Relaxed structures: P-62m Pd2Si(10-10) on Pnma HfSi(001)

6 cells of Pd2Si(10-10) on 5 of HfSi(001), with [0001] along [120]; the film is strained by −1.1% and −3.8% in the plane and +3.5% along its normal. The learned potential PET-MAD placed the film on the substrate, for up to three pairs of terminations. DFT then relaxed up to 6 Å on each side of the interface, with the rest of the substrate held and the rest of the film rigid, and the same atoms of each slab alone.

The interface (50 Hf, 108 Pd and 104 Si atoms), relaxed in r2SCAN+rVV10:
262
Lattice="-7.5217 6.8534 0 -11.2826 -6.8534 0 0 0 43.2" pbc="T T F"
Si -15.984 0.242 7.113
Si -12.223 0.242 7.113
Si -8.462 0.242 7.113
Si -4.702 0.242 7.113
Si -0.941 0.242 7.113
Hf -10.345 -4.811 7.22
Hf -14.106 2.042 7.22
Hf -10.345 2.042 7.22
Hf -6.584 2.042 7.22
Hf -2.823 2.042 7.22
Si -12.223 -3.104 8.143
Si -8.462 -3.104 8.143
Si -12.223 3.749 8.143
Si -8.462 3.749 8.143
Si -4.701 3.749 8.143
Hf -14.105 -1.168 8.359
Hf -10.344 -1.168 8.359
Hf -6.583 -1.168 8.359
Hf -2.822 -1.168 8.359
Hf -6.583 5.685 8.359
Hf -12.224 -5.623 9.7
Si -14.104 -3.691 9.72
Si -10.343 -3.691 9.72
Si -6.582 -3.691 9.72
Hf -15.985 1.23 9.7
Hf -12.224 1.23 9.7
Hf -8.463 1.23 9.7
Hf -4.702 1.23 9.7
Si -10.343 3.162 9.72
Si -6.582 3.162 9.72
Hf -15.984 -2.209 10.95
Hf -12.223 -2.209 10.95
Hf -8.462 -2.209 10.95
Hf -4.701 -2.209 10.95
Si -17.864 -0.283 10.912
Si -14.104 -0.283 10.912
Si -10.343 -0.283 10.912
Si -6.582 -0.283 10.912
Si -2.821 -0.283 10.912
Hf -8.462 4.644 10.95
Hf -10.342 -4.629 12.272
Si -15.984 0.294 12.344
Si -12.223 0.294 12.344
Si -8.462 0.294 12.344
Si -4.701 0.294 12.344
Si -0.94 0.294 12.344
Hf -14.103 2.225 12.272
Hf -10.342 2.225 12.272
Hf -6.582 2.225 12.272
Hf -2.821 2.225 12.272
Si -12.223 -3.133 13.5
Si -8.462 -3.133 13.5
Si -12.223 3.721 13.5
Si -8.462 3.721 13.5
Si -4.701 3.721 13.5
Hf -14.103 -1.202 13.572
Hf -10.342 -1.202 13.572
Hf -6.582 -1.202 13.572
Hf -2.821 -1.202 13.572
Hf -6.582 5.651 13.572
Hf -12.245 -5.634 14.893
Hf -15.992 1.215 14.868
Hf -12.193 1.201 14.894
Hf -8.452 1.189 14.884
Hf -4.699 1.204 14.873
Si -10.32 3.139 14.942
Si -14.121 -3.701 14.963
Si -10.356 -3.715 14.967
Si -6.562 -3.728 14.952
Si -6.579 3.127 14.96
Si -17.897 -0.257 16.133
Si -14.083 -0.27 16.096
Si -10.343 -0.32 16.134
Si -6.55 -0.307 16.088
Si -2.821 -0.286 16.114
Hf -8.441 -2.269 16.2
Hf -16.022 -2.182 16.188
Hf -4.665 -2.224 16.194
Hf -8.441 4.622 16.234
Hf -12.255 -2.239 16.255
Si -16.007 0.342 17.441
Hf -10.211 2.251 17.444
Hf -10.375 -4.567 17.522
Si -8.415 0.193 17.487
Hf -14.058 2.21 17.486
Hf -6.549 2.199 17.499
Hf -2.925 2.257 17.495
Si -4.67 0.299 17.593
Si -0.973 0.322 17.55
Si -12.164 0.317 17.668
Hf -6.422 -1.323 18.668
Hf -2.798 -1.322 18.712
Hf -14.194 -1.185 18.697
Si -12.088 3.532 18.727
Si -12.348 -3.241 18.844
Si -8.366 -3.228 18.835
Hf -10.317 -1.355 18.782
Si -4.849 3.778 18.751
Si -8.279 3.695 18.866
Hf -6.584 5.811 18.906
Pd -16.06 1.326 19.62
Pd -8.523 1.257 19.602
Pd -12.362 -5.6 19.759
Pd -11.339 1.039 19.961
Pd -4.531 0.535 20.189
Pd -14.582 -3.81 20.319
Si -10.439 -4.041 20.387
Pd -6.284 -3.763 20.351
Si -10.057 3.117 20.38
Pd -8.261 -1.562 20.606
Pd -6.348 2.983 20.613
Si -4.536 -1.913 20.752
Si -13.075 -2.047 20.928
Si -15.827 -0.624 20.919
Si -6.807 0.377 20.909
Pd -8.646 5.207 20.93
Pd -13.638 0.37 21.1
Pd -10.787 -1.579 21.462
Pd -18.012 0.363 21.618
Pd -12.851 -4.189 22.323
Pd -11.464 2.796 22.281
Si -1.563 0.237 22.44
Pd -8.803 0.365 22.418
Pd -15.849 -2.33 22.467
Pd -6.209 -1.91 22.474
Si -3.936 2.153 22.492
Si -11.433 0.411 22.585
Si -6.92 4.759 22.59
Si -13.896 2.444 22.689
Pd -3.406 -1.304 22.761
Pd -8.589 3.079 22.783
Pd -10.186 -3.896 22.851
Si -8.691 -2.077 22.861
Pd -15.554 0.73 22.968
Pd -5.913 0.939 22.959
Pd -12.97 -1.46 23.166
Pd -8.641 5.41 24.438
Pd -12.012 -5.605 24.521
Si -12.112 -3.216 24.547
Pd -17.207 -0.936 24.513
Si -5.214 -0.865 24.533
Pd -13.084 0.906 24.496
Pd -10.288 1.36 24.535
Si -7.833 1.46 24.506
Si -10.292 3.726 24.466
Si -9.65 -5.439 24.605
Pd -7.924 -3.708 24.551
Pd -14.536 -3.343 24.592
Pd -10.429 -1.43 24.553
Si -14.792 -0.957 24.608
Pd -7.639 -0.913 24.638
Pd -3.524 0.839 24.568
Pd -6.122 3.199 24.614
Pd -12.676 3.609 24.612
Pd -10.352 -3.724 26.109
Pd -12.859 -1.439 26.109
Pd -3.457 -1.439 26.109
Pd -15.366 0.845 26.109
Pd -5.964 0.845 26.109
Pd -8.472 3.13 26.109
Si -8.71 -2.046 26.485
Si -11.217 0.239 26.485
Si -1.815 0.239 26.485
Si -13.724 2.523 26.485
Si -4.322 2.523 26.485
Si -6.829 4.808 26.485
Pd -10.567 -6.4 26.812
Pd -13.074 -4.116 26.812
Pd -15.581 -1.831 26.812
Pd -6.179 -1.831 26.812
Pd -8.686 0.453 26.812
Pd -11.193 2.738 26.812
Pd -8.373 -4.115 28.086
Pd -10.88 -1.83 28.086
Pd -13.387 0.454 28.086
Pd -3.985 0.454 28.086
Pd -6.492 2.738 28.086
Pd -9 5.023 28.086
Si -10.903 -4.329 28.414
Si -13.411 -2.045 28.414
Si -4.008 -2.045 28.414
Si -15.918 0.24 28.414
Si -6.516 0.24 28.414
Si -9.023 2.524 28.414
Pd -8.157 -1.438 28.789
Pd -10.664 0.846 28.789
Pd -1.262 0.846 28.789
Pd -13.172 3.131 28.789
Pd -3.769 3.131 28.789
Pd -6.277 5.415 28.789
Pd -10.144 -5.979 30.348
Pd -12.651 -3.694 30.348
Pd -9.887 -3.255 30.347
Si -7.47 -3.169 30.346
Pd -15.159 -1.41 30.348
Pd -5.757 -1.41 30.348
Pd -12.395 -0.971 30.347
Pd -2.993 -0.971 30.347
Si -9.978 -0.885 30.346
Pd -8.264 0.874 30.348
Pd -14.902 1.313 30.347
Pd -5.5 1.313 30.347
Si -12.485 1.4 30.346
Si -3.083 1.4 30.346
Pd -10.771 3.159 30.348
Pd -8.007 3.598 30.347
Si -5.59 3.684 30.346
Si -8.097 5.968 30.346
Pd -8.165 -1.449 31.91
Pd -10.672 0.836 31.91
Pd -1.27 0.836 31.91
Pd -13.179 3.12 31.91
Pd -3.777 3.12 31.91
Pd -6.284 5.405 31.91
Si -10.9 -4.342 32.255
Si -13.408 -2.057 32.255
Si -4.005 -2.057 32.255
Si -15.915 0.227 32.255
Si -6.513 0.227 32.255
Si -9.02 2.512 32.255
Pd -8.39 -4.138 32.567
Pd -10.897 -1.854 32.567
Pd -13.404 0.431 32.567
Pd -4.002 0.431 32.567
Pd -6.509 2.715 32.567
Pd -9.017 5 32.567
Pd -10.551 -6.393 33.863
Pd -13.058 -4.109 33.863
Pd -15.565 -1.824 33.863
Pd -6.163 -1.824 33.863
Pd -8.67 0.46 33.863
Pd -11.177 2.745 33.863
Si -8.667 -2.003 34.23
Si -11.175 0.282 34.23
Si -1.773 0.282 34.23
Si -13.682 2.566 34.23
Si -4.28 2.566 34.23
Si -6.787 4.851 34.23
Pd -10.328 -3.714 34.539
Pd -12.836 -1.429 34.539
Pd -3.433 -1.429 34.539
Pd -15.343 0.855 34.539
Pd -5.941 0.855 34.539
Pd -8.448 3.14 34.539
Pd -7.863 -3.606 35.844
Pd -10.37 -1.321 35.844
Pd -12.878 0.963 35.844
Pd -3.475 0.963 35.844
Pd -5.983 3.247 35.844
Pd -8.49 5.532 35.844
Si -9.57 -5.363 36.089
Si -12.077 -3.078 36.089
Si -14.584 -0.794 36.089
Si -5.182 -0.794 36.089
Si -7.689 1.491 36.089
Si -10.196 3.775 36.089
Pd -11.947 -5.418 36.166
Pd -14.454 -3.134 36.166
Pd -16.961 -0.849 36.166
Pd -7.559 -0.849 36.166
Pd -10.066 1.435 36.166
Pd -12.574 3.72 36.166

The strained slab of P-62m Pd2Si(10-10) alone (108 Pd and 54 Si atoms), relaxed in r2SCAN+rVV10:
162
Lattice="-7.5217 6.8534 0 -11.2826 -6.8534 0 0 0 28.8" pbc="T T F"
Pd -10.565 0.607 6.509
Pd -1.193 0.624 6.515
Pd -13.424 3.234 6.522
Pd -4.009 3.22 6.523
Pd -8.231 -1.63 6.573
Pd -6.337 5.226 6.57
Si -10.981 -4.447 6.886
Si -13.671 -1.959 6.927
Si -4.245 -1.98 6.923
Si -15.837 -0.039 6.94
Si -6.464 -0.025 6.942
Si -9.095 2.405 6.885
Pd -8.6 -4.501 7.034
Pd -6.719 2.367 7.041
Pd -11.241 -2.062 7.055
Pd -4.005 0.442 7.122
Pd -13.372 0.462 7.131
Pd -9.332 4.791 7.058
Pd -13.078 -4.112 8.331
Pd -11.201 2.734 8.319
Pd -18.004 0.44 8.439
Pd -8.597 0.437 8.446
Pd -15.689 -1.911 8.598
Pd -6.28 -1.898 8.594
Si -11.229 0.223 8.698
Si -1.836 0.229 8.704
Si -4.256 2.443 8.719
Si -13.665 2.453 8.719
Si -8.777 -2.019 8.772
Si -6.908 4.837 8.766
Pd -10.348 -3.712 9.142
Pd -8.473 3.138 9.148
Pd -12.914 -1.413 9.191
Pd -3.504 -1.423 9.187
Pd -15.296 0.807 9.194
Pd -5.899 0.813 9.199
Pd -12.088 -5.538 10.648
Pd -10.21 1.313 10.647
Si -9.652 -5.449 10.669
Pd -7.94 -3.686 10.654
Pd -14.56 -3.301 10.695
Si -12.169 -3.175 10.667
Pd -10.488 -1.393 10.66
Pd -17.136 -0.959 10.736
Pd -7.732 -0.961 10.739
Si -14.708 -0.924 10.748
Si -5.302 -0.922 10.743
Si -7.773 1.404 10.674
Pd -6.061 3.172 10.659
Pd -12.68 3.555 10.691
Si -10.29 3.675 10.671
Pd -8.607 5.461 10.664
Pd -12.954 0.872 10.781
Pd -3.55 0.867 10.766
Pd -10.354 -3.732 12.239
Pd -12.861 -1.448 12.239
Pd -3.459 -1.448 12.239
Pd -15.369 0.837 12.239
Pd -5.966 0.837 12.239
Pd -8.474 3.121 12.239
Si -8.712 -2.054 12.615
Si -11.219 0.23 12.615
Si -1.817 0.23 12.615
Si -13.726 2.515 12.615
Si -4.324 2.515 12.615
Si -6.831 4.799 12.615
Pd -10.569 -6.409 12.942
Pd -13.076 -4.124 12.942
Pd -15.583 -1.84 12.942
Pd -6.181 -1.84 12.942
Pd -8.688 0.445 12.942
Pd -11.196 2.729 12.942
Pd -8.375 -4.123 14.216
Pd -10.882 -1.839 14.216
Pd -13.389 0.446 14.216
Pd -3.987 0.446 14.216
Pd -6.494 2.73 14.216
Pd -9.002 5.014 14.216
Si -10.905 -4.338 14.544
Si -13.413 -2.053 14.544
Si -4.011 -2.053 14.544
Si -15.92 0.231 14.544
Si -6.518 0.231 14.544
Si -9.025 2.516 14.544
Pd -8.159 -1.447 14.918
Pd -10.666 0.838 14.918
Pd -1.264 0.838 14.918
Pd -13.174 3.122 14.918
Pd -3.772 3.122 14.918
Pd -6.279 5.407 14.918
Pd -10.146 -5.987 16.477
Pd -12.654 -3.703 16.477
Pd -9.89 -3.264 16.477
Si -7.473 -3.178 16.476
Pd -15.161 -1.419 16.477
Pd -5.759 -1.419 16.477
Pd -12.397 -0.979 16.477
Pd -2.995 -0.979 16.477
Si -9.98 -0.893 16.476
Pd -8.266 0.866 16.477
Pd -14.904 1.305 16.477
Pd -5.502 1.305 16.477
Si -12.487 1.391 16.476
Si -3.085 1.391 16.476
Pd -10.773 3.15 16.477
Pd -8.009 3.589 16.477
Si -5.592 3.675 16.476
Si -8.099 5.96 16.476
Pd -8.167 -1.457 18.04
Pd -10.674 0.827 18.04
Pd -1.272 0.827 18.04
Pd -13.181 3.112 18.04
Pd -3.779 3.112 18.04
Pd -6.286 5.396 18.04
Si -10.902 -4.35 18.385
Si -13.41 -2.066 18.385
Si -4.008 -2.066 18.385
Si -15.917 0.219 18.385
Si -6.515 0.219 18.385
Si -9.022 2.503 18.385
Pd -8.392 -4.147 18.697
Pd -10.899 -1.862 18.697
Pd -13.406 0.422 18.697
Pd -4.004 0.422 18.697
Pd -6.511 2.707 18.697
Pd -9.019 4.991 18.697
Pd -10.553 -6.402 19.993
Pd -13.06 -4.117 19.993
Pd -15.567 -1.833 19.993
Pd -6.165 -1.833 19.993
Pd -8.672 0.452 19.993
Pd -11.179 2.736 19.993
Si -8.67 -2.011 20.36
Si -11.177 0.273 20.36
Si -1.775 0.273 20.36
Si -13.684 2.558 20.36
Si -4.282 2.558 20.36
Si -6.789 4.842 20.36
Pd -10.33 -3.722 20.669
Pd -12.838 -1.438 20.669
Pd -3.436 -1.438 20.669
Pd -15.345 0.847 20.669
Pd -5.943 0.847 20.669
Pd -8.45 3.131 20.669
Pd -7.865 -3.614 21.974
Pd -10.373 -1.33 21.974
Pd -12.88 0.955 21.974
Pd -3.478 0.954 21.974
Pd -5.985 3.239 21.974
Pd -8.492 5.524 21.974
Si -9.572 -5.371 22.218
Si -12.079 -3.087 22.218
Si -14.586 -0.802 22.218
Si -5.184 -0.802 22.218
Si -7.691 1.482 22.218
Si -10.198 3.767 22.218
Pd -11.949 -5.427 22.296
Pd -14.456 -3.142 22.296
Pd -16.963 -0.858 22.296
Pd -7.561 -0.858 22.296
Pd -10.069 1.427 22.296
Pd -12.576 3.711 22.296

The interface (50 Hf, 108 Pd and 104 Si atoms), relaxed in r2SCAN+rVV10:
262
Lattice="-7.5217 6.8534 0 -11.2826 -6.8534 0 0 0 43.2" pbc="T T F"
Si -15.984 0.242 7.021
Si -12.223 0.242 7.021
Si -8.462 0.242 7.021
Si -4.702 0.242 7.021
Si -0.941 0.242 7.021
Hf -10.345 -4.811 7.128
Hf -14.106 2.042 7.128
Hf -10.345 2.042 7.128
Hf -6.584 2.042 7.128
Hf -2.823 2.042 7.128
Si -12.223 -3.104 8.051
Si -8.462 -3.104 8.051
Si -12.223 3.749 8.051
Si -8.462 3.749 8.051
Si -4.701 3.749 8.051
Hf -14.105 -1.168 8.267
Hf -10.344 -1.168 8.267
Hf -6.583 -1.168 8.267
Hf -2.822 -1.168 8.267
Hf -6.583 5.685 8.267
Hf -12.224 -5.623 9.608
Si -14.104 -3.691 9.628
Si -10.343 -3.691 9.628
Si -6.582 -3.691 9.628
Hf -15.985 1.23 9.608
Hf -12.224 1.23 9.608
Hf -8.463 1.23 9.608
Hf -4.702 1.23 9.608
Si -10.343 3.162 9.628
Si -6.582 3.162 9.628
Si -17.864 -0.283 10.82
Si -14.104 -0.283 10.82
Si -10.343 -0.283 10.82
Si -6.582 -0.283 10.82
Si -2.821 -0.283 10.82
Hf -15.984 -2.209 10.858
Hf -12.223 -2.209 10.858
Hf -8.462 -2.209 10.858
Hf -4.701 -2.209 10.858
Hf -8.462 4.644 10.858
Hf -10.342 -4.629 12.18
Hf -14.103 2.225 12.18
Hf -10.342 2.225 12.18
Hf -6.582 2.225 12.18
Hf -2.821 2.225 12.18
Si -15.984 0.294 12.252
Si -12.223 0.294 12.252
Si -8.462 0.294 12.252
Si -4.701 0.294 12.252
Si -0.94 0.294 12.252
Si -12.223 -3.133 13.408
Si -8.462 -3.133 13.408
Si -12.223 3.721 13.408
Si -8.462 3.721 13.408
Si -4.701 3.721 13.408
Hf -14.103 -1.202 13.48
Hf -10.342 -1.202 13.48
Hf -6.582 -1.202 13.48
Hf -2.821 -1.202 13.48
Hf -6.582 5.651 13.48
Hf -12.248 -5.637 14.779
Hf -15.981 1.222 14.773
Hf -12.222 1.215 14.796
Hf -8.458 1.207 14.777
Hf -4.716 1.214 14.812
Si -14.127 -3.718 14.915
Si -10.359 -3.723 14.856
Si -6.574 -3.714 14.876
Si -10.337 3.126 14.904
Si -6.588 3.14 14.891
Si -17.892 -0.258 15.975
Si -14.084 -0.264 16.017
Si -10.368 -0.282 15.995
Si -6.562 -0.291 16.011
Si -2.835 -0.256 16.039
Hf -8.489 -2.259 16.097
Hf -16.013 -2.186 16.104
Hf -12.24 -2.208 16.081
Hf -4.68 -2.192 16.08
Hf -8.466 4.667 16.1
Si -8.464 0.234 17.34
Hf -10.373 -4.634 17.373
Si -15.992 0.327 17.373
Hf -14.092 2.223 17.406
Si -12.192 0.327 17.534
Si -0.959 0.36 17.483
Hf -10.246 2.246 17.504
Hf -2.883 2.226 17.495
Hf -6.632 2.264 17.464
Si -4.768 0.298 17.616
Si -12.248 -3.195 18.622
Hf -6.69 -1.443 18.557
Hf -10.328 -1.272 18.611
Si -12.203 3.671 18.604
Hf -6.549 5.701 18.573
Si -8.53 -3.335 18.712
Hf -14.162 -1.164 18.658
Hf -2.795 -1.173 18.674
Si -4.72 3.713 18.736
Si -8.396 3.879 18.702
Si -8.388 0.605 19.669
Pd -15.901 0.983 19.71
Pd -5.877 0.893 19.945
Pd -10.557 -3.822 20.335
Pd -12.336 -1.575 20.496
Pd -9.12 2.628 20.512
Si -10.706 -6.274 20.603
Pd -4.563 -1.783 20.559
Pd -6.363 3.525 20.605
Si -13.094 -4.09 20.679
Si -15.978 -1.504 20.672
Pd -3.269 0.911 20.727
Pd -13.076 1.076 20.653
Si -11.443 2.77 20.75
Pd -8.5 5.557 20.875
Pd -7.823 -3.23 21.02
Si -6.928 -0.967 21.162
Pd -9.637 -0.911 21.201
Pd -14.896 -3.379 22.224
Si -5.233 1.801 22.237
Si -14.658 1.657 22.34
Pd -12.274 -5.768 22.421
Pd -14.518 -0.704 22.396
Pd -9.515 -5.284 22.48
Si -2.757 -0.533 22.539
Pd -7.598 1.453 22.484
Pd -17.383 -1.184 22.586
Si -12.094 -0.517 22.555
Pd -12.999 3.405 22.635
Si -7.841 3.853 22.586
Pd -10.281 4.011 22.594
Pd -12.062 -3.057 22.697
Si -9.632 -2.892 22.66
Pd -5.168 -0.514 22.75
Pd -10.517 1.277 22.715
Pd -7.827 -1.169 23.3
Pd -3.426 1.264 24.014
Pd -5.907 3.346 24.049
Pd -7.794 -3.694 24.135
Pd -10.418 -1.143 24.127
Pd -12.963 1.105 24.127
Pd -8.451 5.689 24.092
Si -15.527 -1.889 24.428
Si -10.605 -6.326 24.46
Si -8.793 0.615 24.527
Si -11.302 2.839 24.514
Si -13.048 -4.076 24.569
Si -6.014 -1.951 24.587
Pd -15.702 0.495 24.712
Pd -13.109 -1.555 24.819
Pd -8.663 3.011 24.797
Pd -10.48 -3.831 24.874
Pd -3.59 -1.442 24.905
Pd -6.141 0.784 24.952
Pd -8.393 -1.59 26.098
Pd -10.9 0.694 26.098
Pd -1.498 0.694 26.098
Pd -13.408 2.978 26.098
Pd -4.005 2.978 26.098
Pd -6.513 5.263 26.098
Si -8.416 -4.089 26.425
Si -10.924 -1.805 26.425
Si -13.431 0.48 26.425
Si -4.029 0.48 26.425
Si -6.536 2.764 26.425
Si -9.043 5.049 26.425
Pd -10.058 -5.767 26.8
Pd -12.565 -3.483 26.8
Pd -15.072 -1.198 26.8
Pd -5.67 -1.198 26.8
Pd -8.177 1.086 26.8
Pd -10.685 3.371 26.8
Si -11.878 -5.214 28.358
Pd -10.165 -3.454 28.359
Pd -7.401 -3.015 28.358
Si -14.386 -2.929 28.358
Si -4.984 -2.929 28.358
Pd -12.672 -1.17 28.359
Pd -3.27 -1.17 28.359
Pd -9.908 -0.731 28.358
Si -16.893 -0.645 28.358
Si -7.491 -0.645 28.358
Pd -15.179 1.114 28.359
Pd -5.777 1.114 28.359
Pd -12.415 1.553 28.358
Si -9.998 1.639 28.358
Pd -3.013 1.553 28.358
Pd -8.284 3.399 28.359
Pd -5.52 3.838 28.358
Pd -8.027 6.122 28.358
Pd -10.059 -5.768 29.916
Pd -12.566 -3.484 29.916
Pd -15.073 -1.199 29.916
Pd -5.671 -1.199 29.916
Pd -8.178 1.085 29.916
Pd -10.686 3.37 29.916
Si -8.417 -4.09 30.292
Si -10.924 -1.806 30.292
Si -13.431 0.479 30.292
Si -4.029 0.479 30.292
Si -6.536 2.763 30.292
Si -9.043 5.048 30.292
Pd -8.393 -1.591 30.619
Pd -10.9 0.693 30.619
Pd -1.498 0.693 30.619
Pd -13.408 2.978 30.619
Pd -4.005 2.978 30.619
Pd -6.513 5.262 30.619
Pd -10.553 -3.839 31.833
Pd -13.06 -1.555 31.833
Pd -3.658 -1.555 31.833
Pd -15.567 0.73 31.833
Pd -6.165 0.73 31.833
Pd -8.672 3.014 31.833
Si -10.609 -6.379 32.183
Si -13.117 -4.095 32.183
Si -15.624 -1.81 32.183
Si -6.222 -1.81 32.183
Si -8.729 0.474 32.183
Si -11.236 2.759 32.183
Pd -7.851 -3.466 32.605
Pd -10.358 -1.181 32.605
Pd -12.865 1.103 32.605
Pd -3.463 1.103 32.605
Pd -5.97 3.387 32.605
Pd -8.477 5.672 32.605
Pd -9.587 -5.279 34.035
Pd -12.095 -2.994 34.035
Pd -14.602 -0.71 34.035
Pd -5.2 -0.71 34.035
Pd -7.707 1.575 34.035
Pd -10.214 3.859 34.035
Pd -12.385 -5.749 34.222
Pd -14.892 -3.464 34.222
Si -9.686 -2.914 34.211
Pd -17.399 -1.18 34.222
Pd -7.997 -1.18 34.222
Si -12.193 -0.63 34.211
Si -2.791 -0.63 34.211
Pd -10.504 1.105 34.222
Si -14.7 1.655 34.211
Si -5.298 1.655 34.211
Pd -13.012 3.389 34.222
Si -7.805 3.939 34.211
Pd -7.93 -3.537 35.774
Pd -10.438 -1.252 35.774
Pd -12.945 1.032 35.774
Pd -3.543 1.032 35.774
Pd -6.05 3.317 35.774
Pd -8.557 5.601 35.774
Si -10.655 -6.419 35.965
Si -13.162 -4.135 35.965
Si -15.669 -1.85 35.965
Si -6.267 -1.85 35.965
Si -8.774 0.434 35.965
Si -11.282 2.718 35.965
Pd -10.801 -4.082 36.247
Pd -13.309 -1.797 36.247
Pd -3.907 -1.797 36.247
Pd -15.816 0.487 36.247
Pd -6.414 0.487 36.247
Pd -8.921 2.772 36.247

The strained slab of P-62m Pd2Si(10-10) alone (108 Pd and 54 Si atoms), relaxed in r2SCAN+rVV10:
162
Lattice="-7.5217 6.8534 0 -11.2826 -6.8534 0 0 0 28.8" pbc="T T F"
Pd -10.83 -4.097 6.545
Pd -13.337 -1.813 6.545
Pd -3.935 -1.812 6.545
Pd -15.844 0.472 6.545
Pd -6.442 0.472 6.545
Pd -8.949 2.756 6.545
Si -10.681 -6.429 6.777
Si -13.188 -4.144 6.777
Si -15.695 -1.86 6.777
Si -6.293 -1.86 6.777
Si -8.8 0.425 6.777
Si -11.308 2.709 6.777
Pd -7.946 -3.535 6.987
Pd -10.453 -1.251 6.987
Pd -12.96 1.033 6.987
Pd -3.558 1.033 6.987
Pd -6.065 3.318 6.987
Pd -8.573 5.602 6.987
Pd -12.395 -5.734 8.515
Pd -14.902 -3.45 8.515
Si -9.704 -2.917 8.534
Pd -17.409 -1.166 8.515
Pd -8.007 -1.166 8.515
Si -12.212 -0.632 8.534
Si -2.809 -0.632 8.534
Pd -10.515 1.119 8.515
Si -14.719 1.652 8.534
Si -5.317 1.652 8.534
Pd -13.022 3.403 8.515
Si -7.824 3.937 8.534
Pd -9.61 -5.282 8.743
Pd -12.117 -2.997 8.743
Pd -14.624 -0.713 8.743
Pd -5.222 -0.713 8.743
Pd -7.729 1.572 8.743
Pd -10.237 3.856 8.743
Pd -7.845 -3.436 10.127
Pd -10.352 -1.152 10.127
Pd -12.86 1.133 10.127
Pd -3.458 1.133 10.127
Pd -5.965 3.417 10.127
Pd -8.472 5.702 10.127
Si -10.611 -6.362 10.592
Si -13.118 -4.077 10.592
Si -15.626 -1.793 10.592
Si -6.224 -1.793 10.592
Si -8.731 0.492 10.592
Si -11.238 2.776 10.592
Pd -10.529 -3.795 10.937
Pd -13.036 -1.51 10.937
Pd -3.634 -1.51 10.937
Pd -15.544 0.774 10.937
Pd -6.142 0.774 10.937
Pd -8.649 3.059 10.937
Pd -8.4 -1.575 12.139
Pd -10.908 0.709 12.139
Pd -1.506 0.709 12.139
Pd -13.415 2.994 12.139
Pd -4.013 2.994 12.139
Pd -6.52 5.278 12.139
Si -8.424 -4.074 12.467
Si -10.931 -1.79 12.467
Si -13.438 0.495 12.467
Si -4.036 0.495 12.467
Si -6.543 2.779 12.467
Si -9.051 5.064 12.467
Pd -10.065 -5.752 12.842
Pd -12.572 -3.467 12.842
Pd -15.08 -1.183 12.842
Pd -5.678 -1.183 12.842
Pd -8.185 1.101 12.842
Pd -10.692 3.386 12.842
Si -11.886 -5.199 14.399
Pd -10.172 -3.439 14.401
Pd -7.408 -3 14.4
Si -14.393 -2.914 14.399
Si -4.991 -2.914 14.399
Pd -12.679 -1.155 14.401
Pd -3.277 -1.155 14.401
Pd -9.915 -0.716 14.4
Si -16.9 -0.63 14.399
Si -7.498 -0.63 14.399
Pd -15.186 1.129 14.401
Pd -5.784 1.129 14.401
Pd -12.422 1.569 14.4
Pd -3.02 1.569 14.4
Si -10.005 1.655 14.399
Pd -8.292 3.414 14.401
Pd -5.527 3.853 14.4
Pd -8.035 6.137 14.4
Pd -10.066 -5.753 15.958
Pd -12.574 -3.468 15.958
Pd -15.081 -1.184 15.958
Pd -5.679 -1.184 15.958
Pd -8.186 1.1 15.958
Pd -10.693 3.385 15.958
Si -8.424 -4.075 16.334
Si -10.931 -1.791 16.334
Si -13.438 0.494 16.334
Si -4.036 0.494 16.334
Si -6.544 2.778 16.334
Si -9.051 5.063 16.334
Pd -8.401 -1.576 16.661
Pd -10.908 0.708 16.661
Pd -1.506 0.708 16.661
Pd -13.415 2.993 16.661
Pd -4.013 2.993 16.661
Pd -6.52 5.277 16.661
Pd -10.56 -3.824 17.874
Pd -13.067 -1.54 17.874
Pd -3.665 -1.54 17.874
Pd -15.575 0.745 17.874
Pd -6.172 0.745 17.874
Pd -8.68 3.029 17.874
Si -10.617 -6.364 18.225
Si -13.124 -4.079 18.225
Si -15.631 -1.795 18.225
Si -6.229 -1.795 18.225
Si -8.736 0.489 18.225
Si -11.244 2.774 18.225
Pd -7.858 -3.451 18.647
Pd -10.365 -1.166 18.647
Pd -12.872 1.118 18.647
Pd -3.47 1.118 18.647
Pd -5.978 3.403 18.647
Pd -8.485 5.687 18.647
Pd -9.595 -5.263 20.076
Pd -12.102 -2.979 20.076
Pd -14.609 -0.695 20.076
Pd -5.207 -0.694 20.076
Pd -7.714 1.59 20.076
Pd -10.222 3.874 20.076
Pd -12.392 -5.734 20.264
Pd -14.899 -3.449 20.264
Si -9.693 -2.899 20.253
Pd -17.407 -1.165 20.264
Pd -8.005 -1.165 20.264
Si -12.2 -0.614 20.253
Si -2.798 -0.614 20.253
Pd -10.512 1.12 20.264
Si -14.707 1.67 20.253
Si -5.305 1.67 20.253
Pd -13.019 3.404 20.264
Si -7.813 3.954 20.253
Pd -7.938 -3.521 21.815
Pd -10.445 -1.237 21.815
Pd -12.952 1.047 21.815
Pd -3.55 1.047 21.815
Pd -6.057 3.332 21.815
Pd -8.565 5.616 21.815
Si -10.662 -6.404 22.006
Si -13.17 -4.12 22.006
Si -15.677 -1.835 22.006
Si -6.275 -1.835 22.006
Si -8.782 0.449 22.006
Si -11.289 2.734 22.006
Pd -10.809 -4.066 22.289
Pd -13.316 -1.782 22.289
Pd -3.914 -1.782 22.289
Pd -15.823 0.503 22.289
Pd -6.421 0.503 22.289
Pd -8.928 2.787 22.289
